Relaxed structures from a DFT study of the gas-phase reaction MoO2Br2 + Si(O)(OSiH3)2 → MoO2(OSiBr(OSiH3)2)Br; second reactant: a molecular model of a silanone, surface modeled: silica

They can include metastable forms and fragments. Learned potentials proposed many of the starting structures.

A free molecule (2 Br, 6 H, 1 Mo, 5 O and 3 Si atoms, singlet), relaxed in ωB97X-D3(BJ):
17
pbc="F F F"
Mo 1.973 1.686 0.515
Br 1.188 3.67 1.604
O 3.526 1.384 1.018
O 2.028 1.918 -1.132
O 0.917 0.2 0.903
Si -0.384 -0.347 0.063
Br -1.473 1.472 -0.554
O -1.31 -1.245 1.011
Si -2.485 -0.977 2.147
H -3.778 -0.737 1.464
H -2.564 -2.189 2.992
H -2.118 0.204 2.966
O 0.087 -1.172 -1.223
Si 0.922 -0.995 -2.642
H 0.448 0.221 -3.342
H 2.368 -0.89 -2.336
H 0.657 -2.203 -3.455

The reactants' complex (2 Br, 6 H, 1 Mo, 5 O and 3 Si atoms, singlet), relaxed in ωB97X-D3(BJ):
17
pbc="F F F"
Mo 0.622 1.037 -1.212
Br -0.852 2.613 -0.114
Br 1.823 -1.337 -1.369
O -0.008 0.928 -2.743
O 2.036 1.882 -1.37
O 0.249 -2.477 1.407
Si 0.37 -1.285 0.489
O 0.992 0.215 0.902
Si 1.207 1.007 2.374
H -0.114 1.197 3.01
H 1.845 2.296 2.041
H 2.086 0.157 3.203
O -0.843 -0.637 -0.456
Si -2.106 -1.279 -1.361
H -2.9 -2.151 -0.472
H -2.886 -0.122 -1.843
H -1.521 -2.044 -2.486
